Relaxed structures from a DFT study of an O vacancy in amorphous InGaZnO4 (cooled at 270 K/ps)

They can include metastable forms and reference structures, such as a clean host or a free molecule. Learned potentials proposed many of the starting structures, and made any amorphous part.

A periodic cell (Ga24In24O95Zn24, charge +2), relaxed in HSE06:
167
Lattice="13.0094 0 0 0 13.0094 0 0 0 13.0094" pbc="T T T"
In 0.742 12.162 0.033
O 7.347 2.533 0.14
O 6.924 10.161 0.066
Ga 8.249 11.451 0.296
Zn 3.107 8.173 0.446
O 3.319 2.524 0.505
O 3.311 6.106 0.521
O 11.767 3.647 0.57
O 12.826 10.048 0.746
In 5.366 5.916 0.81
O 11.753 12.558 0.997
Zn 10.692 7.294 1.117
O 8.434 0.043 1.193
O 7.307 6.662 1.398
In 7.662 8.788 1.424
O 4.223 12.852 1.518
In 10.948 10.657 1.646
O 0.874 6.89 1.908
O 1.432 12.334 1.932
O 5.528 4.231 1.961
Ga 10.794 4.169 1.956
O 9.979 5.783 2.031
O 3.697 9.246 1.951
O 8.823 10.438 2.022
Zn 0.33 8.777 2.098
In 7.343 3.268 2.189
In 2.671 2.64 2.385
In 2.986 11.139 2.351
O 0.735 2.003 2.456
O 9.461 2.945 2.509
Zn 2.701 6.113 2.528
O 11.249 8.606 2.488
In 12.705 0.159 2.799
O 4.607 6.696 2.926
Zn 7.845 0.176 3.013
Zn 8.435 6.207 3.093
O 6.57 8.923 3.163
In 5.079 0.408 3.341
O 6.645 1.716 3.254
Ga 4.824 8.498 3.265
O 2.289 4.379 3.422
O 1.27 9.862 3.438
O 12.015 4.423 3.477
Zn 0.219 6.114 3.587
O 11.412 11.52 3.577
Ga 0.021 2.952 3.828
Zn 5.523 5.082 3.764
Zn 7.532 10.47 3.789
O 6.502 12.025 3.791
O 7.465 4.765 3.915
O 11.713 1.61 4.127
O 3.498 1.744 4.11
Ga 9.928 2.071 4.077
O 3.703 11.914 4.13
O 9.209 0.436 4.348
O 9.018 7.684 4.333
Ga 10.812 8.196 4.25
O 1.951 7.08 4.421
Ga 2.189 8.874 4.697
O 11.871 6.726 4.827
O 0.588 12.775 4.798
Zn 2.413 0.242 4.904
O 4.044 9.068 4.856
Ga 10.12 11.952 4.872
In 12.94 10.82 5.052
O 8.864 10.656 5.198
Zn 10.878 5.082 5.276
O 0.959 2.661 5.379
O 9.797 3.287 5.429
In 2.965 3.381 5.415
O 4.586 4.697 5.417
O 11.719 9.251 5.433
Zn 3.236 6.217 5.522
Zn 8.078 4.196 5.698
In 4.298 11.037 5.931
Zn 12.426 0.853 5.975
Ga 8.295 7.276 6.013
O 1.562 9.948 6.068
O 6.512 6.9 6.33
O 11.229 12.292 6.3
O 9.244 5.763 6.396
Zn 12.549 7.711 6.47
O 2.024 4.954 6.575
O 6.184 10.256 6.554
O 3.149 12.693 6.598
Ga 8.022 10.363 6.796
O 11.706 4.607 7.022
O 6.914 3.491 7.057
In 0.497 3.628 7.228
O 4.032 6.827 7.201
Zn 10.446 2.976 7.276
In 5.672 5.163 7.287
In 5.283 8.466 7.285
O 8.352 8.604 7.328
O 12.259 1.968 7.545
O 2.715 2.349 7.638
O 3.716 9.933 7.641
O 1.094 7.801 7.742
O 11.124 7.689 7.771
Ga 1.742 9.554 7.907
Zn 10.199 12.625 7.911
Ga 2.652 0.53 8.101
O 8.704 11.418 8.114
O 9.612 1.466 8.23
In 10.512 5.812 8.282
In 2.34 6.245 8.306
O 0.035 10.449 8.364
In 7.721 2.257 8.529
Zn 11.812 9.055 8.802
O 9.393 4.124 8.87
O 4.329 4.665 8.891
Ga 3.009 3.427 9.101
O 1.336 4.435 9.065
O 1.133 0.253 9.161
O 6.763 0.513 9.181
O 6.961 5.857 9.221
In 7.859 7.865 9.21
Zn 11.485 1.651 9.346
O 5.765 8.271 9.396
Zn 3.902 10.911 9.383
O 3.803 12.892 9.351
Ga 0.015 11.85 9.534
O 11.311 12.691 9.648
O 2.287 9.817 9.731
O 12.041 5.88 9.899
In 7.695 11.705 9.862
O 9.426 6.772 10.088
Ga 8.242 4.758 10.159
O 3.16 6.79 10.172
Ga 5.318 0.212 10.258
O 7.125 3.197 10.28
In 5.186 6.198 10.336
O 8.021 9.606 10.44
O 5.622 11.293 10.382
Ga 0.109 4.539 10.494
O 12.086 3.029 10.569
O 2.745 2.708 10.732
O 11.346 8.848 10.7
Ga 2.687 8.439 10.84
Zn 1.582 1.134 10.926
Ga 11.082 6.988 10.97
O 12.895 11.276 11.309
In 5.981 9.373 11.376
Zn 9.605 9.36 11.54
O 8.083 12.598 11.698
O 5.193 1.289 11.753
Ga 6.153 2.969 11.806
In 11.098 12.547 11.847
O 5.081 4.527 11.925
O 4.057 8.969 11.94
O 12.913 0.958 12.027
O 1.1 4.886 11.991
O 8.42 4.977 11.958
O 6.281 7.131 12.008
Zn 12.835 9.331 11.962
O 10.171 1.42 12.062
O 2.517 12.891 12.132
O 1.445 8.187 12.205
Ga 11.757 2.412 12.316
In 2.999 4.186 12.268
Ga 8.011 6.552 12.614
O 11.787 6.944 12.632
O 9.996 10.915 12.628
Ga 8.478 1.151 12.73
Ga 3.833 0.776 13.002
Zn 0.631 6.459 12.996
O 9.117 8.011 12.957

A periodic cell (Ga24In24O95Zn24, charge +2), relaxed in r2SCAN:
167
Lattice="13.0094 0 0 0 13.0094 0 0 0 13.0094" pbc="T T T"
O 7.317 2.59 0.02
In 0.671 12.048 0.024
O 6.859 10.21 0.082
O 8.811 7.928 0.298
Ga 8.242 11.429 0.33
O 3.337 2.581 0.454
O 3.326 6.096 0.543
Zn 3.82 8.195 0.589
O 12.757 10.032 0.677
O 11.993 3.484 0.758
In 5.386 5.718 0.794
O 11.732 12.608 0.977
O 8.404 0.091 1.076
Zn 10.642 7.387 1.132
O 7.461 5.433 1.166
O 5.574 7.713 1.547
O 4.335 12.999 1.511
In 7.343 8.95 1.728
In 10.89 10.733 1.679
O 0.853 7.01 1.892
O 1.363 12.068 1.938
Ga 10.932 4.204 1.989
In 7.302 3.413 2.092
Zn 0.341 8.908 2.091
O 8.738 10.513 2.052
O 5.095 4.127 2.204
O 10.177 5.846 2.169
O 3.473 9.287 2.156
In 3.21 11.316 2.187
Zn 2.558 6.082 2.4
O 11.187 8.723 2.439
In 3.178 2.919 2.46
O 9.484 3.104 2.515
In 12.781 0.256 2.75
O 1.255 1.856 2.678
Zn 7.947 0.231 2.915
Zn 8.501 6.038 2.993
O 6.737 1.783 3.124
Ga 4.715 8.387 3.334
In 5.184 0.482 3.447
O 2.025 4.42 3.359
O 12.153 4.489 3.516
Zn 0.089 6.284 3.548
O 4.069 6.628 3.627
O 11.351 11.661 3.562
Ga 0.442 3.154 3.695
O 6.405 9.067 3.657
O 6.602 12.074 3.665
O 0.858 9.702 3.77
O 7.369 4.815 3.937
Zn 5.425 5.111 3.906
O 11.87 1.802 3.977
Ga 10.066 2.191 4.017
O 8.825 7.739 4.086
Ga 10.618 8.33 4.134
O 3.657 12.044 4.081
O 3.699 1.838 4.234
O 9.249 0.598 4.291
Zn 7.379 10.547 4.372
Zn 2.307 0.464 4.648
O 11.652 6.936 4.715
O 0.562 12.785 4.743
Ga 1.945 8.752 4.873
Ga 10.077 12.101 4.878
O 1.388 7.035 4.961
O 3.798 9.044 4.978
Zn 10.861 5.136 5.11
In 12.753 10.909 5.128
O 9.911 3.373 5.444
Zn 3.123 6.099 5.376
O 11.079 9.6 5.421
O 1.013 2.64 5.455
O 4.585 4.514 5.531
O 8.827 10.917 5.543
Zn 8.096 4.156 5.665
Ga 8.092 7.249 5.738
Zn 12.496 1.06 5.831
In 3.098 3.124 5.823
In 3.578 11.028 5.889
O 6.35 6.832 6.127
O 9.174 5.844 6.22
O 1.577 10.011 6.325
O 11.326 12.418 6.264
Zn 12.601 7.268 6.438
O 2.747 12.802 6.53
O 2.132 4.862 6.655
O 11.984 5.312 6.79
Ga 9.687 9.7 6.782
O 6.914 3.44 7.006
In 5.198 8.382 7.019
O 8.138 8.626 7.024
In 0.373 3.86 7.117
O 3.914 6.82 7.108
Zn 10.239 2.829 7.341
In 5.643 5.102 7.283
O 4.907 10.371 7.3
O 12.135 2.212 7.489
O 10.88 8.147 7.551
O 9.302 1.234 7.843
O 2.909 2.259 7.788
O 0.861 7.643 7.878
Zn 10.286 12.612 7.929
In 10.461 6.029 8.042
Ga 1.262 9.409 8.08
Ga 2.613 0.461 8.182
In 2.354 6.244 8.334
O 9.6 10.792 8.407
In 7.58 2.118 8.455
O 9.519 4.156 8.624
O 12.792 10.41 8.562
O 4.298 4.644 8.907
In 7.72 7.913 8.989
O 6.81 0.306 9.135
O 1.262 4.441 9.056
O 6.916 5.792 9.053
Zn 11.204 9.289 9.057
Zn 4.233 10.694 9.11
O 1.034 0.362 9.223
Ga 2.933 3.457 9.165
O 5.66 8.235 9.263
O 2.613 9.583 9.335
O 3.813 12.664 9.281
Zn 12.11 1.67 9.364
O 9.33 6.829 9.617
Ga 12.932 11.913 9.595
O 11.328 12.902 9.645
In 7.912 11.541 9.743
O 11.849 5.891 9.828
Ga 8.37 4.826 9.911
Ga 5.341 0.008 10.217
O 7.268 3.24 10.235
O 3.158 6.718 10.238
In 5.198 6.164 10.286
O 5.764 11.169 10.335
O 7.994 9.486 10.446
Ga 0.042 4.686 10.483
O 12.18 3.082 10.639
O 2.697 2.73 10.789
Ga 2.648 8.409 10.822
O 11 8.665 10.851
Ga 10.713 6.69 11.033
Zn 1.583 1.177 11.07
O 12.739 11.25 11.298
In 6.036 9.279 11.387
O 5.188 1.233 11.616
O 9.136 5.364 11.587
O 8.328 12.573 11.558
Ga 6.117 2.921 11.66
O 1.166 8.224 11.83
Zn 9.379 9.202 11.812
In 10.943 12.584 11.849
O 5.079 4.482 11.891
O 6.428 6.999 11.868
O 4.043 8.977 11.891
Zn 12.566 9.279 11.9
O 12.903 0.923 12.017
O 1.044 5.043 11.968
O 10.182 1.531 12.096
O 2.514 12.862 12.183
In 2.917 4.271 12.274
Ga 11.812 2.418 12.36
Ga 8.462 1.196 12.625
O 11.614 6.786 12.644
Ga 8.037 6.354 12.655
O 9.973 10.844 12.668
Zn 0.564 6.667 12.921
Ga 3.827 0.85 12.968

A periodic cell (Ga24In24O95Zn24, charge +2), relaxed in HSE06:
167
Lattice="13.0094 0 0 0 13.0094 0 0 0 13.0094" pbc="T T T"
O 7.327 2.587 0.011
In 0.689 12.047 0.045
O 6.844 10.223 0.06
O 8.794 7.934 0.282
Ga 8.228 11.45 0.296
O 3.33 2.577 0.462
O 3.334 6.081 0.537
Zn 3.847 8.208 0.571
O 11.942 3.503 0.725
O 12.733 10.035 0.684
In 5.375 5.708 0.808
O 11.759 12.603 0.994
O 8.408 0.094 1.075
Zn 10.616 7.384 1.137
O 7.443 5.427 1.151
O 5.58 7.705 1.526
O 4.341 13.005 1.524
In 7.322 8.975 1.689
In 10.874 10.741 1.67
O 0.846 7.008 1.892
O 1.378 12.057 1.948
Ga 10.918 4.209 1.989
O 8.736 10.51 1.995
In 7.304 3.419 2.08
Zn 0.302 8.898 2.096
O 3.506 9.318 2.126
O 5.085 4.12 2.2
O 10.157 5.845 2.175
In 3.227 11.331 2.2
Zn 2.559 6.085 2.394
O 11.152 8.732 2.448
In 3.157 2.912 2.459
O 9.48 3.108 2.524
O 1.238 1.859 2.665
In 12.794 0.247 2.76
Zn 7.934 0.254 2.909
Zn 8.488 6.046 3.011
O 6.716 1.799 3.098
O 2.02 4.413 3.339
Ga 4.71 8.398 3.319
In 5.18 0.501 3.455
O 12.146 4.479 3.51
Zn 0.091 6.276 3.557
O 4.084 6.634 3.613
O 6.401 9.086 3.61
O 11.335 11.657 3.559
Ga 0.438 3.151 3.692
O 6.599 12.117 3.707
O 0.815 9.684 3.78
O 7.363 4.807 3.934
Zn 5.414 5.085 3.904
O 11.871 1.793 3.974
Ga 10.073 2.193 4.016
O 8.824 7.724 4.132
Ga 10.61 8.328 4.148
O 3.666 12.051 4.09
O 3.685 1.845 4.234
O 9.251 0.605 4.28
Zn 7.345 10.56 4.374
Zn 2.313 0.448 4.685
O 11.654 6.939 4.718
O 0.558 12.775 4.748
O 1.406 7.03 4.941
Ga 1.928 8.751 4.864
O 3.769 9.063 4.931
Ga 10.064 12.107 4.873
Zn 10.865 5.137 5.127
In 12.729 10.907 5.11
O 9.914 3.364 5.447
Zn 3.136 6.116 5.374
O 11.067 9.598 5.441
O 1.019 2.653 5.451
O 4.589 4.514 5.547
O 8.819 10.915 5.526
Zn 8.099 4.143 5.658
Zn 12.484 1.058 5.826
In 3.097 3.137 5.819
Ga 8.109 7.238 5.785
In 3.574 11.006 5.876
O 9.18 5.826 6.245
O 6.371 6.833 6.201
O 1.571 10.007 6.316
O 11.31 12.419 6.256
Zn 12.562 7.28 6.464
O 2.759 12.773 6.548
O 2.137 4.857 6.659
O 11.982 5.307 6.806
Ga 9.668 9.729 6.787
O 6.923 3.434 7.017
In 0.377 3.868 7.107
O 3.9 6.837 7.101
In 5.21 8.362 7.091
O 8.164 8.617 7.058
In 5.655 5.085 7.293
O 4.888 10.345 7.285
Zn 10.238 2.834 7.353
O 12.145 2.224 7.485
O 10.897 8.124 7.552
O 2.927 2.26 7.779
O 9.301 1.245 7.868
O 0.874 7.645 7.87
Zn 10.289 12.621 7.937
In 10.465 6.015 8.066
Ga 1.275 9.408 8.068
Ga 2.631 0.466 8.183
In 2.353 6.247 8.32
In 7.562 2.092 8.447
O 9.568 10.818 8.401
O 9.532 4.164 8.645
O 12.814 10.4 8.586
O 4.311 4.643 8.901
O 1.268 4.443 9.045
In 7.741 7.901 9.015
O 6.801 0.289 9.118
O 6.927 5.781 9.079
Zn 11.241 9.247 9.053
Zn 4.224 10.72 9.094
O 1.053 0.357 9.227
Ga 2.938 3.463 9.154
O 5.69 8.219 9.259
O 2.619 9.584 9.325
O 3.824 12.682 9.292
Zn 12.135 1.66 9.354
O 9.361 6.856 9.625
Ga 12.956 11.908 9.602
In 7.9 11.537 9.747
O 11.355 12.891 9.651
O 11.855 5.879 9.847
Ga 8.362 4.794 9.921
Ga 5.355 0.003 10.228
O 7.263 3.21 10.225
O 3.178 6.731 10.201
In 5.203 6.156 10.289
O 5.76 11.162 10.318
O 7.99 9.492 10.445
Ga 0.056 4.675 10.481
O 12.199 3.07 10.635
O 2.695 2.743 10.779
Ga 2.656 8.407 10.806
O 11.016 8.673 10.859
Ga 10.721 6.693 11.039
Zn 1.593 1.175 11.083
O 12.785 11.265 11.312
In 6.037 9.285 11.375
O 5.187 1.23 11.621
O 9.108 5.373 11.576
O 8.217 12.578 11.565
Ga 6.121 2.916 11.662
O 6.419 7.007 11.849
O 1.181 8.22 11.82
Zn 9.393 9.224 11.802
O 5.081 4.473 11.891
O 4.053 8.973 11.866
Zn 12.59 9.285 11.903
In 11.011 12.589 11.865
O 12.904 0.926 12.03
O 1.065 5.04 11.956
O 10.182 1.494 12.082
O 2.515 12.87 12.21
Ga 11.796 2.417 12.346
In 2.925 4.258 12.278
Ga 8.457 1.181 12.617
Ga 8.015 6.361 12.646
O 9.971 10.893 12.634
O 11.606 6.798 12.652
Zn 0.56 6.661 12.913
Ga 3.838 0.852 12.98

A periodic cell (Ga24In24O95Zn24, charge +2), relaxed in r2SCAN:
167
Lattice="13.0094 0 0 0 13.0094 0 0 0 13.0094" pbc="T T T"
In 0.648 12.059 0.015
Ga 3.778 0.817 0.07
O 7.303 2.586 0.079
O 6.878 10.19 0.091
O 8.864 7.91 0.278
Ga 8.226 11.432 0.371
O 3.312 2.569 0.529
O 3.331 6.066 0.564
Zn 3.842 8.162 0.598
O 11.976 3.472 0.736
O 12.783 10.049 0.705
In 5.398 5.667 0.799
O 11.706 12.611 1.015
O 8.398 0.071 1.167
O 7.471 5.409 1.191
Zn 10.688 7.4 1.194
O 5.596 7.654 1.511
In 7.382 8.841 1.626
O 4.283 12.899 1.573
In 10.905 10.724 1.712
O 0.899 7.038 1.879
O 1.357 12.178 1.91
Ga 10.911 4.15 1.985
O 10.151 5.799 2.086
Zn 0.4 8.932 2.129
O 8.724 10.473 2.128
In 7.306 3.418 2.154
O 3.597 9.257 2.166
O 5.115 4.138 2.274
In 3.053 11.212 2.339
Zn 2.609 6.11 2.431
In 3.216 2.949 2.534
O 11.252 8.739 2.502
O 9.484 3.048 2.561
O 1.292 1.849 2.749
In 12.786 0.272 2.776
Zn 7.965 0.254 3.019
O 6.719 1.764 3.147
Zn 8.594 6.056 3.089
Ga 4.842 8.371 3.323
In 5.199 0.407 3.442
O 2.01 4.455 3.38
Zn 0.088 6.182 3.41
O 12.146 4.411 3.473
O 4.113 6.648 3.647
O 6.566 8.971 3.584
O 1.27 9.886 3.613
O 11.446 11.576 3.621
Ga 0.454 3.141 3.726
O 6.686 12.093 3.905
O 11.874 1.771 4.031
O 7.426 4.822 3.966
Zn 5.483 5.165 3.971
Zn 7.667 10.505 4.034
Ga 10.079 2.178 4.085
O 3.672 12.043 4.135
O 8.963 7.761 4.191
O 3.732 1.841 4.283
Ga 10.77 8.343 4.25
O 9.314 0.547 4.37
O 11.655 6.758 4.559
Zn 2.337 0.488 4.681
Ga 2.16 8.81 4.805
O 0.589 12.805 4.786
O 1.462 7.139 4.881
Ga 10.219 12.085 4.939
O 4.007 9.079 4.994
In 12.967 10.869 5.087
Zn 10.861 5.116 5.153
O 9.182 10.585 5.338
Zn 3.159 6.131 5.394
O 0.998 2.681 5.504
O 9.916 3.402 5.483
O 4.56 4.53 5.549
O 11.901 9.168 5.486
Zn 8.103 4.203 5.733
Ga 8.062 7.289 5.754
Zn 12.511 1.069 5.891
In 3.084 3.144 5.858
O 6.321 6.756 5.987
In 3.724 11.086 5.957
Zn 12.815 7.359 6.136
O 9.15 5.909 6.306
O 1.758 10.015 6.304
O 11.343 12.454 6.365
O 2.779 12.829 6.559
O 2.109 4.933 6.651
O 12.002 5.46 6.809
O 6.89 3.482 7.029
In 5.312 8.41 6.981
O 7.706 8.692 7.05
Ga 9.231 9.832 7.035
In 0.339 3.941 7.132
O 3.945 6.883 7.136
In 5.62 5.139 7.295
Zn 10.217 2.883 7.416
O 4.96 10.385 7.399
O 12.116 2.273 7.511
O 10.325 8.446 7.652
O 2.877 2.291 7.822
O 0.798 7.683 7.844
O 9.213 1.339 7.88
Zn 10.207 12.739 7.945
Ga 1.318 9.425 8.029
In 10.46 6.105 8.051
Ga 2.573 0.491 8.2
In 2.338 6.307 8.324
O 9.122 11.151 8.328
In 7.476 2.163 8.502
O 12.83 10.405 8.544
O 9.551 4.232 8.654
O 4.298 4.654 8.924
Zn 11.389 9.167 9.016
O 1.251 4.486 9.059
O 6.915 5.804 9.061
In 7.702 7.903 9.075
O 0.973 0.382 9.22
O 6.658 0.412 9.236
Ga 2.912 3.499 9.193
Zn 4.205 10.699 9.162
O 2.603 9.577 9.347
O 3.712 12.663 9.34
Zn 12.143 1.662 9.369
O 5.641 8.227 9.353
Ga 12.889 11.909 9.593
O 11.287 12.901 9.648
O 9.328 6.821 9.668
O 11.865 5.951 9.842
In 7.744 11.64 9.826
Ga 8.386 4.85 9.94
O 3.133 6.715 10.24
Ga 5.2 0.055 10.305
O 7.262 3.284 10.293
In 5.187 6.169 10.308
O 5.677 11.216 10.432
Ga 0.035 4.705 10.488
O 7.974 9.525 10.463
O 12.162 3.101 10.629
O 2.664 2.747 10.806
Ga 2.647 8.407 10.83
O 11.028 8.679 10.824
Zn 1.572 1.183 11.081
Ga 10.718 6.69 11.08
O 12.695 11.247 11.299
In 6.021 9.27 11.396
O 9.195 5.345 11.622
O 8.282 12.582 11.648
O 5.131 1.253 11.717
Ga 6.108 2.914 11.712
O 1.173 8.242 11.846
Zn 9.394 9.229 11.769
O 5.055 4.467 11.921
O 6.479 6.963 11.873
O 4.039 8.953 11.908
Zn 12.56 9.269 11.938
In 10.913 12.579 11.866
O 12.866 0.917 11.999
O 1.032 5.041 11.982
O 10.151 1.521 12.127
O 2.489 12.878 12.193
Ga 11.781 2.419 12.336
In 2.894 4.243 12.324
Ga 8.446 1.191 12.716
Ga 8.074 6.309 12.69
O 11.648 6.867 12.668
O 9.955 10.834 12.723
Zn 0.598 6.679 12.921

A periodic cell (Ga24In24O95Zn24, charge +2), relaxed in HSE06:
167
Lattice="13.0094 0 0 0 13.0094 0 0 0 13.0094" pbc="T T T"
In 0.666 12.06 0.041
Ga 3.789 0.825 0.079
O 7.31 2.578 0.071
O 6.869 10.202 0.077
O 8.838 7.916 0.272
Ga 8.216 11.45 0.354
O 3.303 2.571 0.533
O 3.336 6.051 0.56
Zn 3.873 8.175 0.586
O 11.912 3.508 0.694
O 12.766 10.055 0.709
In 5.381 5.65 0.818
O 11.732 12.605 1.035
O 8.406 0.076 1.165
O 7.442 5.387 1.153
Zn 10.657 7.391 1.186
O 5.603 7.641 1.496
In 7.363 8.865 1.599
O 4.29 12.918 1.588
In 10.895 10.73 1.71
O 0.893 7.029 1.876
O 1.373 12.158 1.929
Ga 10.888 4.158 1.983
In 7.307 3.42 2.142
O 10.121 5.802 2.099
Zn 0.383 8.922 2.119
O 3.634 9.29 2.144
O 8.723 10.477 2.099
O 5.097 4.121 2.272
In 3.088 11.231 2.34
Zn 2.61 6.105 2.423
In 3.183 2.935 2.531
O 11.225 8.74 2.495
O 9.477 3.053 2.571
O 1.258 1.863 2.715
In 12.802 0.266 2.785
Zn 7.961 0.272 3.014
O 6.707 1.778 3.135
Zn 8.586 6.073 3.127
Ga 4.841 8.377 3.316
O 2.001 4.447 3.367
Zn 0.089 6.164 3.408
In 5.203 0.424 3.454
O 12.134 4.399 3.461
O 6.566 8.981 3.545
O 4.12 6.65 3.637
O 1.269 9.863 3.602
O 11.441 11.575 3.622
Ga 0.441 3.134 3.725
O 6.682 12.112 3.901
O 11.876 1.761 4.031
O 7.413 4.821 3.96
Zn 5.462 5.129 3.964
Zn 7.654 10.515 4.03
Ga 10.085 2.178 4.083
O 3.691 12.041 4.144
O 8.965 7.755 4.243
Ga 10.773 8.329 4.245
O 3.709 1.841 4.28
O 9.323 0.548 4.355
O 11.66 6.75 4.558
Zn 2.353 0.456 4.731
Ga 2.158 8.802 4.797
O 0.591 12.793 4.793
O 1.471 7.133 4.88
Ga 10.216 12.088 4.942
O 3.995 9.079 4.968
In 12.977 10.853 5.037
Zn 10.865 5.114 5.17
Zn 3.173 6.142 5.399
O 9.161 10.608 5.355
O 0.999 2.692 5.499
O 9.913 3.394 5.484
O 11.915 9.169 5.453
O 4.56 4.524 5.563
Zn 8.1 4.192 5.725
Ga 8.081 7.286 5.814
Zn 12.494 1.061 5.891
In 3.076 3.153 5.851
In 3.729 11.053 5.944
O 6.342 6.756 6.066
Zn 12.821 7.367 6.128
O 9.162 5.893 6.326
O 1.757 10.007 6.292
O 11.317 12.476 6.37
O 2.802 12.791 6.583
O 2.112 4.924 6.657
O 12.005 5.455 6.82
O 6.895 3.479 7.043
Ga 9.224 9.85 7.048
In 0.343 3.944 7.128
O 3.934 6.888 7.135
In 5.323 8.387 7.061
O 7.724 8.687 7.093
In 5.624 5.123 7.305
Zn 10.211 2.884 7.425
O 4.945 10.361 7.393
O 12.121 2.289 7.51
O 10.351 8.481 7.623
O 2.894 2.289 7.81
O 0.812 7.685 7.837
O 9.207 1.351 7.912
Ga 1.322 9.427 8.019
Zn 10.197 12.745 7.964
In 10.47 6.087 8.065
Ga 2.589 0.493 8.204
In 2.334 6.309 8.313
O 9.097 11.168 8.339
In 7.455 2.139 8.496
O 12.85 10.402 8.57
O 9.563 4.239 8.672
O 4.311 4.649 8.925
Zn 11.389 9.167 9.016
O 1.258 4.484 9.051
O 6.927 5.795 9.09
In 7.713 7.89 9.106
O 0.99 0.382 9.224
O 6.642 0.4 9.223
Ga 2.916 3.501 9.18
Zn 4.192 10.722 9.151
O 5.657 8.21 9.332
O 2.605 9.576 9.338
Zn 12.158 1.654 9.359
O 3.712 12.679 9.36
O 9.371 6.864 9.648
Ga 12.91 11.911 9.601
O 11.309 12.891 9.659
In 7.73 11.639 9.833
Ga 8.374 4.819 9.942
O 11.871 5.939 9.855
O 3.146 6.726 10.21
Ga 5.207 0.052 10.318
O 7.256 3.258 10.284
In 5.187 6.167 10.306
O 5.673 11.21 10.422
Ga 0.045 4.694 10.487
O 7.965 9.527 10.468
O 12.178 3.09 10.625
O 2.663 2.758 10.795
Ga 2.651 8.406 10.817
O 11.039 8.695 10.833
Zn 1.58 1.181 11.095
Ga 10.722 6.699 11.073
O 12.738 11.268 11.316
In 6.02 9.277 11.389
O 9.161 5.378 11.594
O 5.129 1.254 11.721
Ga 6.112 2.914 11.715
O 8.191 12.586 11.656
O 6.47 6.99 11.839
O 1.183 8.239 11.839
Zn 9.402 9.251 11.765
O 5.058 4.464 11.924
O 4.047 8.949 11.886
Zn 12.583 9.282 11.934
In 10.974 12.583 11.886
O 12.87 0.924 12.021
O 1.052 5.038 11.97
O 10.151 1.486 12.117
O 2.49 12.887 12.223
Ga 11.766 2.419 12.325
In 2.901 4.233 12.322
Ga 8.441 1.177 12.705
Ga 8.04 6.323 12.675
O 11.633 6.87 12.665
O 9.954 10.876 12.705
Zn 0.587 6.672 12.908
